Relaxed point defects in ZrO2 (Pca21)

Each is one defect in a periodic cell, named by the atoms that it adds and removes. Nearby atoms may have rearranged, and its site needn't be the most stable one. Unless it was free, the lattice is the bulk crystal's, which may come from another functional.

Sb in place of one Zr atom (O64SbZr31, charge +1), loosely relaxed in HSE06:
96
Lattice="10.5737 0 0 5.2868 -10.1458 0 5.2868 0 -10.1966" pbc="T T T"
Zr 16.012 -8.948 -10.176
Zr 18.644 -6.299 -10.152
Zr 13.403 -6.219 -10.164
Zr 10.745 -3.912 -10.19
Zr 8.125 -1.237 -10.155
Sb 10.899 -8.891 -10.057
O 20.077 -9.913 -9.066
O 14.709 -9.986 -8.9
O 12.029 -5.229 -8.892
O 17.315 -5.238 -8.906
O 9.382 -4.886 -8.895
O 14.668 -4.875 -8.904
O 6.781 -0.075 -8.936
O 12.075 -0.136 -8.901
O 11.307 -7.906 -8.391
O 16.597 -7.906 -8.398
O 8.664 -7.255 -8.359
O 13.957 -7.265 -8.381
O 6.049 -2.827 -8.423
O 11.328 -2.84 -8.425
O 8.675 -2.2 -8.385
O 13.964 -2.154 -8.379
Zr 13.14 -8.935 -7.588
Zr 18.342 -8.916 -7.624
Zr 10.409 -6.205 -7.599
Zr 15.708 -6.242 -7.626
Zr 7.776 -3.882 -7.629
Zr 13.068 -3.851 -7.628
Zr 5.147 -1.192 -7.649
Zr 10.456 -1.189 -7.625
O 9.146 -9.968 -6.423
O 14.444 -9.974 -6.361
O 6.492 -5.238 -6.354
O 9.13 -4.895 -6.35
O 14.42 -4.89 -6.35
O 6.513 -0.167 -6.384
O 11.777 -5.217 -6.345
O 11.787 -0.161 -6.341
O 12.494 -7.923 -5.852
O 7.199 -2.863 -5.853
O 12.488 -2.84 -5.855
O 4.57 -2.195 -5.86
O 9.855 -2.212 -5.859
O 7.206 -7.933 -5.84
O 9.849 -7.278 -5.838
O 15.135 -7.29 -5.849
Zr 10.74 -8.96 -5.101
Zr 16.02 -8.96 -5.074
Zr 8.094 -6.261 -5.075
Zr 13.384 -6.253 -5.076
Zr 5.443 -3.874 -5.083
Zr 10.734 -3.866 -5.056
Zr 8.094 -1.194 -5.097
Zr 13.38 -1.176 -5.099
O 9.356 -9.965 -3.835
O 14.653 -9.981 -3.844
O 6.715 -5.259 -3.804
O 12.028 -5.248 -3.802
O 9.374 -4.924 -3.808
O 14.667 -4.911 -3.801
O 6.713 -0.191 -3.822
O 12.017 -0.197 -3.771
O 6.02 -7.94 -3.295
O 11.276 -7.938 -3.318
O 8.631 -7.29 -3.273
O 13.952 -7.295 -3.292
O 6.009 -2.872 -3.295
O 11.299 -2.878 -3.279
O 8.659 -2.251 -3.343
O 3.37 -2.234 -3.327
Zr 13.033 -8.973 -2.551
Zr 5.132 -6.282 -2.551
Zr 5.099 -1.199 -2.554
Zr 7.754 -8.961 -2.543
Zr 10.414 -6.273 -2.536
Zr 7.768 -3.898 -2.55
Zr 13.057 -3.896 -2.533
Zr 10.353 -1.194 -2.533
O 8.937 -0.001 -1.391
O 9.042 -10.029 -1.268
O 11.767 -5.245 -1.255
O 9.13 -4.903 -1.259
O 6.383 -0.169 -1.251
O 6.489 -5.29 -1.25
O 3.844 -5.011 -1.248
O 1.012 -0.041 -1.216
O 12.476 -7.935 -0.754
O 9.822 -7.297 -0.753
O 7.19 -2.885 -0.77
O 1.91 -2.836 -0.772
O 4.541 -2.266 -0.765
O 9.829 -2.248 -0.757
O 7.212 -7.96 -0.651
O 4.588 -7.462 -0.698
Zr 10.737 -3.88 -0.007
Zr 8.057 -1.211 -0.019

Sb in place of one Zr atom (O64SbZr31, atomic moments summing to 0.9 μB), relaxed in HSE06:
96
Lattice="10.5737 0 0 5.2868 -10.1458 0 5.2868 0 -10.1966" pbc="T T T"
Zr 16.013 -8.957 -10.195
Zr 18.644 -6.262 -10.177
Zr 13.387 -6.231 -10.178
Zr 16.02 -3.885 -10.194
Sb 10.811 -8.864 -10.092
O 14.653 -9.966 -8.916
O 19.923 -9.948 -8.922
O 11.997 -5.244 -8.907
O 17.285 -5.245 -8.904
O 9.35 -4.872 -8.906
O 14.642 -4.891 -8.911
O 12.001 -0.169 -8.921
O 6.732 -0.141 -8.91
O 11.289 -7.915 -8.37
O 16.572 -7.933 -8.383
O 8.637 -7.252 -8.361
O 13.929 -7.269 -8.374
O 5.997 -2.858 -8.384
O 11.287 -2.866 -8.397
O 8.634 -2.188 -8.377
O 13.929 -2.192 -8.374
Zr 10.409 -1.187 -7.652
Zr 13.088 -8.958 -7.615
Zr 18.329 -8.95 -7.648
Zr 15.691 -6.253 -7.633
Zr 10.378 -6.213 -7.621
Zr 7.752 -3.872 -7.641
Zr 13.041 -3.874 -7.634
Zr 5.112 -1.182 -7.643
O 9.13 -9.962 -6.37
O 14.428 -9.971 -6.367
O 6.48 -5.246 -6.358
O 11.763 -5.235 -6.354
O 9.119 -4.891 -6.359
O 14.408 -4.894 -6.361
O 6.492 -0.172 -6.371
O 11.774 -0.173 -6.376
O 7.204 -7.942 -5.83
O 12.493 -7.938 -5.836
O 9.848 -7.268 -5.831
O 15.132 -7.275 -5.832
O 7.199 -2.87 -5.835
O 12.487 -2.864 -5.834
O 4.561 -2.197 -5.838
O 9.851 -2.205 -5.848
Zr 10.729 -8.958 -5.097
Zr 16.02 -8.961 -5.093
Zr 8.084 -6.266 -5.083
Zr 13.373 -6.256 -5.081
Zr 5.438 -3.883 -5.09
Zr 10.726 -3.873 -5.071
Zr 8.093 -1.195 -5.093
Zr 13.373 -1.183 -5.1
O 9.354 -9.971 -3.822
O 14.648 -9.972 -3.84
O 6.712 -5.253 -3.813
O 12.007 -5.249 -3.81
O 9.361 -4.91 -3.814
O 14.648 -4.899 -3.815
O 6.711 -0.188 -3.824
O 12.002 -0.172 -3.838
O 5.998 -7.949 -3.27
O 11.274 -7.946 -3.294
O 8.632 -7.281 -3.273
O 13.933 -7.28 -3.275
O 5.995 -2.876 -3.287
O 11.284 -2.874 -3.274
O 3.35 -2.206 -3.292
O 8.647 -2.231 -3.319
Zr 7.756 -8.987 -2.553
Zr 13.04 -8.977 -2.55
Zr 5.12 -6.26 -2.549
Zr 10.401 -6.268 -2.542
Zr 7.76 -3.888 -2.548
Zr 13.044 -3.886 -2.536
Zr 5.112 -1.188 -2.55
Zr 10.39 -1.175 -2.527
O 14.309 -10.086 -1.355
O 9.137 -9.963 -1.27
O 6.496 -5.259 -1.264
O 11.769 -5.26 -1.263
O 3.842 -4.912 -1.266
O 9.13 -4.891 -1.265
O 1.258 -0.24 -1.301
O 6.445 -0.173 -1.268
O 7.22 -7.961 -0.693
O 12.498 -7.948 -0.734
O 9.84 -7.269 -0.732
O 4.581 -7.231 -0.681
O 1.93 -2.898 -0.718
O 7.194 -2.875 -0.75
O 4.553 -2.211 -0.746
O 9.847 -2.221 -0.733
Zr 5.441 -3.891 -0.002
Zr 2.802 -1.187 -0.012
Zr 8.073 -1.19 -0.009

Sb in place of one Zr atom (O64SbZr31, charge -1), loosely relaxed in HSE06:
96
Lattice="10.5737 0 0 5.2868 -10.1458 0 5.2868 0 -10.1966" pbc="T T T"
Zr 13.394 -6.233 -10.19
Zr 16.023 -3.885 -10.184
Zr 13.355 -1.189 -10.186
Sb 10.758 -8.795 -10.116
O 14.638 -9.962 -8.92
O 11.991 -5.252 -8.918
O 17.28 -5.254 -8.9
O 9.34 -4.87 -8.912
O 14.644 -4.907 -8.911
O 6.752 -0.214 -8.859
O 11.956 -0.19 -8.93
O 19.816 -10.02 -8.84
O 16.574 -7.944 -8.374
O 8.65 -7.272 -8.383
O 13.935 -7.283 -8.383
O 5.986 -2.878 -8.365
O 11.284 -2.878 -8.391
O 13.931 -2.25 -8.38
O 8.645 -2.207 -8.368
O 11.309 -7.908 -8.323
Zr 18.325 -8.976 -7.659
Zr 10.393 -1.191 -7.666
Zr 13.064 -8.977 -7.627
Zr 15.688 -6.264 -7.637
Zr 10.37 -6.217 -7.628
Zr 7.745 -3.871 -7.644
Zr 13.038 -3.894 -7.637
Zr 5.101 -1.174 -7.649
O 14.427 -9.975 -6.372
O 6.477 -5.25 -6.358
O 11.759 -5.246 -6.354
O 9.117 -4.891 -6.361
O 14.407 -4.902 -6.365
O 11.777 -0.18 -6.393
O 9.132 -9.954 -6.335
O 6.48 -0.172 -6.35
O 12.502 -7.954 -5.806
O 7.207 -7.943 -5.829
O 9.852 -7.264 -5.829
O 15.133 -7.273 -5.827
O 7.202 -2.87 -5.83
O 12.489 -2.874 -5.826
O 4.559 -2.2 -5.833
O 9.855 -2.203 -5.844
Zr 10.725 -8.957 -5.09
Zr 16.025 -8.965 -5.102
Zr 8.085 -6.27 -5.082
Zr 13.372 -6.263 -5.079
Zr 5.44 -3.881 -5.097
Zr 10.724 -3.873 -5.076
Zr 8.095 -1.192 -5.091
Zr 13.373 -1.184 -5.097
O 11.995 -0.152 -3.875
O 9.357 -9.976 -3.809
O 14.649 -9.962 -3.843
O 6.719 -5.242 -3.82
O 12.002 -5.247 -3.811
O 9.361 -4.906 -3.818
O 14.643 -4.891 -3.827
O 6.711 -0.19 -3.816
O 5.991 -7.944 -3.264
O 11.272 -7.948 -3.281
O 8.645 -7.282 -3.286
O 13.927 -7.268 -3.264
O 5.989 -2.871 -3.286
O 11.276 -2.871 -3.273
O 3.346 -2.198 -3.285
O 8.65 -2.233 -3.329
Zr 13.037 -8.978 -2.551
Zr 5.118 -6.239 -2.551
Zr 7.759 -3.88 -2.551
Zr 7.757 -8.997 -2.548
Zr 10.4 -6.263 -2.546
Zr 13.037 -3.873 -2.536
Zr 5.116 -1.18 -2.537
Zr 10.401 -1.166 -2.516
O 14.275 -10.131 -1.382
O 1.378 -0.358 -1.387
O 9.169 -9.926 -1.262
O 11.777 -5.262 -1.268
O 6.502 -5.232 -1.277
O 9.136 -4.882 -1.273
O 3.843 -4.832 -1.282
O 6.443 -0.161 -1.268
O 7.192 -2.867 -0.752
O 12.528 -7.956 -0.723
O 7.265 -7.922 -0.745
O 9.878 -7.241 -0.723
O 4.583 -7.078 -0.694
O 1.939 -2.928 -0.682
O 4.561 -2.184 -0.732
O 9.861 -2.217 -0.719
Zr 10.724 -8.953 0
Zr 13.362 -6.233 -0.001
Zr 5.435 -3.884 -0.008
Zr 2.789 -1.169 -0.018
